Relaxed surfaces of HfPb2O4 (Pbam)

Miller indices refer to the conventional cell with roughly a = 6.6 Å, b = 10.1 Å, c = 3.4 Å. A slab's termination, or an adsorbate's site, needn't be the most stable one. Unless it was free, the lattice is the bulk crystal's, which may come from another functional.

A (210) slab (8 Hf, 32 O and 16 Pb atoms), relaxed in r2SCAN with the first 24 atoms held:
56
Lattice="3.3037 0 0 0 21.0712 0 0 0 29.3482" pbc="T T F"
O 0 18.445 12.003
Hf 0 4.589 12.061
O 0 11.804 12.119
O 0 6.65 12.443
Pb 1.652 13.314 12.435
Pb 1.652 1.544 12.867
O 1.652 9.347 12.93
O 1.652 4.222 13.34
Hf 0 10.43 13.702
O 1.652 16.638 14.064
O 1.652 11.514 14.474
Pb 1.652 19.317 14.537
Pb 1.652 7.546 14.968
O 0 14.211 14.96
O 0 9.056 15.284
Hf 0 16.272 15.343
O 0 2.416 15.401
Pb 1.652 3.926 15.717
O 0 18.333 15.725
Pb 1.652 13.227 16.148
O 1.652 21.03 16.212
O 1.652 15.905 16.621
Hf 0 1.042 16.984
O 1.652 7.25 17.346
O 1.652 14.501 7.591
Pb 1.652 16.972 7.98
O 0 11.987 8.373
Hf 0 14.018 8.667
O 0 0.153 8.899
O 0 16.099 9.23
Pb 1.652 1.585 9.367
Pb 1.652 11.192 9.63
O 1.652 18.728 9.647
O 1.652 13.496 10.075
Hf 0 19.787 10.37
O 1.652 5.001 10.872
O 1.652 20.956 11.143
Pb 1.652 7.512 11.242
O 0 2.479 11.623
Pb 1.652 16.92 11.688
O 1.652 2.08 17.759
Pb 1.652 9.812 17.771
Pb 1.652 19.257 18.038
O 0 4.722 18.191
O 0 20.649 18.474
O 0 13.981 18.573
Hf 0 6.814 18.684
O 0 8.879 19.067
Pb 1.652 15.398 19.062
Pb 1.652 3.874 19.439
O 1.652 11.419 19.52
O 1.652 6.357 19.826
Hf 0 12.646 20.317
O 1.652 13.733 20.846
Pb 1.652 9.812 21.291
O 0 11.246 21.782
